Relaxed surfaces of SiSn11O24 (Cmmm)

Miller indices refer to the conventional cell with roughly a = 20.0 Å, b = 6.7 Å, c = 6.3 Å. A slab's termination, or an adsorbate's site, needn't be the most stable one. Unless it was free, the lattice is the bulk crystal's, which may come from another functional.

A (100) slab with NH3 added as an adsorbate (3 H, 1 N, 24 O, 1 Si and 11 Sn atoms), relaxed in r2SCAN with the first 14 atoms held:
40
Lattice="6.3229 0 0 0 6.6763 0 0 0 23.7329" pbc="T T F"
O 0 0 5.961
O 3.161 0 5.965
Sn 1.579 0 7.146
Sn 4.743 0 7.146
O 1.579 2.098 7.189
O 4.744 2.098 7.189
O 1.579 4.578 7.189
O 4.744 4.578 7.189
Sn 0 3.338 7.446
Sn 3.161 3.338 7.46
O 0 0 8.604
O 3.161 0 8.603
O 3.161 3.338 9.446
O 0 3.338 9.454
Sn 0 6.67 10.646
O 1.58 1.325 10.704
O 4.742 1.325 10.704
O 1.585 5.352 10.67
O 4.737 5.351 10.67
Sn 3.161 6.674 10.665
Sn 1.584 3.34 10.767
Sn 4.738 3.34 10.767
O 3.161 3.345 12.068
O 6.322 3.387 12.089
O 3.161 6.631 12.744
O 6.322 6.627 12.684
Si 6.322 3.315 13.774
O 1.332 2.161 14.03
O 4.989 2.16 14.029
Sn 3.161 3.319 14.081
O 1.364 4.491 14.135
O 4.959 4.491 14.136
Sn 1.522 6.667 14.125
Sn 4.8 6.667 14.124
O 3.161 0.123 15.315
O 6.322 0.017 15.398
H 3.167 1.71 16.108
N 3.158 2.759 16.189
H 2.319 3.067 16.669
H 3.979 3.085 16.686

A (100) slab with NH3 added as an adsorbate (3 H, 1 N, 24 O, 1 Si and 11 Sn atoms), relaxed in r2SCAN with the first 22 atoms held:
40
Lattice="6.3229 0 0 0 6.6763 0 0 0 23.7329" pbc="T T F"
O 0 0 5.84
O 3.161 0 5.925
Sn 1.538 0 7.069
Sn 4.784 0 7.069
O 1.373 2.178 7.1
O 4.95 2.178 7.1
O 1.373 4.498 7.1
O 4.95 4.498 7.1
Sn 3.161 3.338 7.211
Si 0 3.338 7.384
O 0 0 8.524
O 3.161 0 8.504
O 0 3.338 9.071
O 3.161 3.338 9.209
O 1.579 1.301 10.544
O 4.744 1.301 10.544
Sn 1.562 3.338 10.461
Sn 4.761 3.338 10.461
O 1.579 5.376 10.544
O 4.744 5.376 10.544
Sn 0 0 10.571
Sn 3.161 0 10.58
O 3.162 3.295 11.743
O 0 3.318 11.804
O 3.16 0.085 12.623
O 6.321 0.056 12.643
Sn 3.159 3.308 13.704
Sn 6.32 3.364 13.888
O 1.625 4.599 13.873
O 4.693 4.598 13.872
Sn 1.59 6.673 14.049
O 1.59 2.091 14.112
O 4.728 2.09 14.112
Sn 4.73 6.673 14.05
O 0 6.532 15.28
O 3.159 6.616 15.275
H 0.008 4.892 16.028
N 6.318 3.845 16.067
H 0.809 3.501 16.562
H 5.491 3.521 16.554

A (100) slab with NH3 added as an adsorbate (3 H, 1 N, 24 O, 1 Si and 11 Sn atoms), relaxed in r2SCAN with the first 14 atoms held:
40
Lattice="6.3229 0 0 0 6.6763 0 0 0 23.7329" pbc="T T F"
O 0 0 5.961
O 3.161 0 5.965
Sn 1.579 0 7.146
Sn 4.743 0 7.146
O 1.579 2.098 7.189
O 4.744 2.098 7.189
O 1.579 4.578 7.189
O 4.744 4.578 7.189
Sn 0 3.338 7.446
Sn 3.161 3.338 7.46
O 0 0 8.604
O 3.161 0 8.603
O 3.161 3.338 9.446
O 0 3.338 9.454
Sn 3.161 0.007 10.65
O 1.571 1.321 10.662
O 4.751 1.321 10.662
O 1.578 5.348 10.711
O 4.744 5.348 10.711
Sn 0 6.675 10.652
Sn 1.561 3.332 10.773
Sn 4.762 3.332 10.772
O 3.161 3.271 11.996
O 0 3.303 12.181
O 3.161 0.069 12.71
O 6.322 0.056 12.707
Sn 3.16 3.343 13.946
Si 6.322 3.368 13.949
O 1.466 4.546 13.969
O 4.856 4.545 13.969
Sn 1.556 0.014 14.111
Sn 4.767 0.014 14.113
O 1.418 2.174 14.148
O 4.904 2.174 14.148
O 3.161 6.663 15.306
O 0 6.543 15.378
N 0 3.683 15.864
H 0.002 4.719 15.963
H 0.814 3.285 16.318
H 5.506 3.289 16.316

A (010) slab (72 O, 3 Si and 33 Sn atoms), relaxed in r2SCAN:
108
Lattice="6.3229 0 0 0 19.9723 0 0 0 23.5577" pbc="T T F"
O 1.595 6.623 7.086
O 4.728 6.623 7.086
O 1.595 13.35 7.086
O 4.728 13.35 7.086
O 1.367 0 7.31
O 4.956 0 7.31
O 3.161 2.034 8.125
O 0 4.452 8.127
O 0 15.52 8.127
O 3.161 17.939 8.125
Sn 0 6.625 8.244
O 0 8.735 8.233
O 0 11.238 8.233
Sn 0 13.347 8.244
Si 0 0 8.313
Sn 3.161 0 8.315
O 3.161 4.494 8.283
Sn 3.161 6.612 8.29
Sn 3.161 13.36 8.29
O 3.161 15.478 8.283
O 0 1.897 8.414
O 3.161 8.74 8.412
O 3.161 11.232 8.412
O 0 18.076 8.414
Sn 1.566 3.225 8.484
Sn 4.757 3.225 8.484
Sn 1.566 16.748 8.484
Sn 4.757 16.748 8.484
Sn 1.557 9.986 8.593
Sn 4.766 9.986 8.593
O 1.49 0 9.717
O 4.833 0 9.717
O 1.558 6.65 9.723
O 4.765 6.65 9.723
O 1.558 13.323 9.723
O 4.765 13.323 9.723
O 1.583 3.357 10.468
O 4.74 3.357 10.468
O 1.583 16.615 10.468
O 4.74 16.615 10.468
O 1.398 9.986 10.589
O 4.925 9.986 10.589
Sn 1.563 0 11.779
Sn 4.76 0 11.779
O 0 1.349 11.779
O 3.161 1.336 11.779
Sn 0 3.347 11.779
Sn 3.161 3.374 11.779
O 0 5.381 11.779
O 3.161 5.397 11.779
Sn 1.556 6.723 11.779
Sn 4.767 6.723 11.779
O 3.161 8.015 11.779
O 0 8.162 11.779
Si 0 9.986 11.779
Sn 3.161 9.986 11.779
O 0 11.81 11.779
O 3.161 11.957 11.779
Sn 1.556 13.249 11.779
Sn 4.767 13.249 11.779
O 0 14.591 11.779
O 3.161 14.576 11.779
Sn 0 16.626 11.779
Sn 3.161 16.599 11.779
O 0 18.624 11.779
O 3.161 18.636 11.779
O 1.398 9.986 12.969
O 4.925 9.986 12.969
O 1.583 3.357 13.09
O 4.74 3.357 13.09
O 1.583 16.615 13.09
O 4.74 16.615 13.09
O 1.49 0 13.841
O 4.833 0 13.841
O 1.558 6.65 13.835
O 4.765 6.65 13.835
O 1.558 13.323 13.835
O 4.765 13.323 13.835
Sn 1.557 9.986 14.965
Sn 4.766 9.986 14.965
O 0 1.897 15.143
Sn 1.566 3.225 15.074
Sn 4.757 3.225 15.074
O 3.161 8.74 15.146
O 3.161 11.232 15.146
Sn 1.566 16.748 15.074
Sn 4.757 16.748 15.074
O 0 18.076 15.143
Si 0 0 15.244
Sn 3.161 0 15.243
O 3.161 4.494 15.275
Sn 0 6.625 15.314
Sn 3.161 6.612 15.268
O 0 8.735 15.325
O 0 11.238 15.325
Sn 0 13.347 15.314
Sn 3.161 13.36 15.268
O 3.161 15.478 15.275
O 3.161 2.034 15.433
O 0 4.452 15.431
O 0 15.52 15.431
O 3.161 17.939 15.433
O 1.367 0 16.248
O 4.956 0 16.248
O 1.595 6.623 16.472
O 4.728 6.623 16.472
O 1.595 13.35 16.472
O 4.728 13.35 16.472

A (010) slab with NH3 added as an adsorbate (3 H, 1 N, 72 O, 3 Si and 33 Sn atoms), relaxed in r2SCAN with the first 66 atoms held:
112
Lattice="6.3229 0 0 0 19.9723 0 0 0 23.5577" pbc="T T F"
O 1.595 6.623 5.836
O 4.728 6.623 5.836
O 1.595 13.35 5.836
O 4.728 13.35 5.836
O 1.367 0 6.06
O 4.956 0 6.06
O 3.161 2.034 6.875
O 0 4.452 6.877
O 0 15.52 6.877
O 3.161 17.939 6.875
O 3.161 4.494 7.033
Sn 0 6.625 6.994
Sn 3.161 6.612 7.04
O 0 8.735 6.983
O 0 11.238 6.983
Sn 0 13.347 6.994
Sn 3.161 13.36 7.04
O 3.161 15.478 7.033
Si 0 0 7.063
Sn 3.161 0 7.065
O 0 1.897 7.164
Sn 1.566 3.225 7.234
Sn 4.757 3.225 7.234
O 3.161 8.74 7.162
O 3.161 11.232 7.162
Sn 1.566 16.748 7.234
Sn 4.757 16.748 7.234
O 0 18.076 7.164
Sn 1.557 9.986 7.343
Sn 4.766 9.986 7.343
O 1.49 0 8.467
O 4.833 0 8.467
O 1.558 6.65 8.473
O 4.765 6.65 8.473
O 1.558 13.323 8.473
O 4.765 13.323 8.473
O 1.583 3.357 9.218
O 4.74 3.357 9.218
O 1.583 16.615 9.218
O 4.74 16.615 9.218
O 1.398 9.986 9.339
O 4.925 9.986 9.339
Sn 1.563 0 10.529
Sn 4.76 0 10.529
O 0 1.349 10.529
O 3.161 1.336 10.529
Sn 0 3.347 10.529
Sn 3.161 3.374 10.529
O 0 5.381 10.529
O 3.161 5.397 10.529
Sn 1.556 6.723 10.529
Sn 4.767 6.723 10.529
O 3.161 8.015 10.529
O 0 8.162 10.529
Si 0 9.986 10.529
Sn 3.161 9.986 10.529
O 0 11.81 10.529
O 3.161 11.957 10.529
Sn 1.556 13.249 10.529
Sn 4.767 13.249 10.529
O 0 14.591 10.529
O 3.161 14.576 10.529
Sn 0 16.626 10.529
Sn 3.161 16.599 10.529
O 0 18.624 10.529
O 3.161 18.636 10.529
O 1.398 9.985 11.721
O 4.925 9.983 11.718
O 1.582 3.348 11.845
O 4.739 3.354 11.842
O 1.583 16.583 11.792
O 4.74 16.605 11.865
O 1.471 0.073 12.585
O 4.851 0.06 12.602
O 1.558 6.647 12.585
O 4.763 6.647 12.585
O 1.566 13.305 12.586
O 4.762 13.303 12.589
Sn 1.558 9.997 13.718
Sn 4.766 9.985 13.713
Sn 1.565 16.742 13.747
Sn 1.56 3.206 13.828
Sn 4.755 3.231 13.825
O 0.029 18.087 13.776
O 3.159 8.739 13.894
O 3.168 11.233 13.92
Sn 4.76 16.738 13.915
Sn 3.149 0.003 13.954
O 6.307 1.891 13.957
O 3.152 4.486 14.027
Sn 3.159 6.611 14.016
Sn 3.164 13.371 14.024
O 3.126 17.966 13.957
Si 0.009 19.93 13.954
Sn 0.001 6.626 14.061
O 0.003 8.735 14.077
O 6.317 11.239 14.085
Sn 0.008 13.354 14.054
O 0.04 15.501 14.12
O 3.134 15.481 14.059
O 3.168 2.025 14.216
O 0.004 4.454 14.171
O 1.365 19.936 14.995
O 4.958 19.867 15.007
O 1.595 6.62 15.224
O 4.727 6.612 15.22
O 1.596 13.318 15.231
O 4.738 13.402 15.226
H 4.971 18.305 15.988
N 4.855 17.269 16.07
H 5.636 16.854 16.565
H 4.011 17.054 16.589
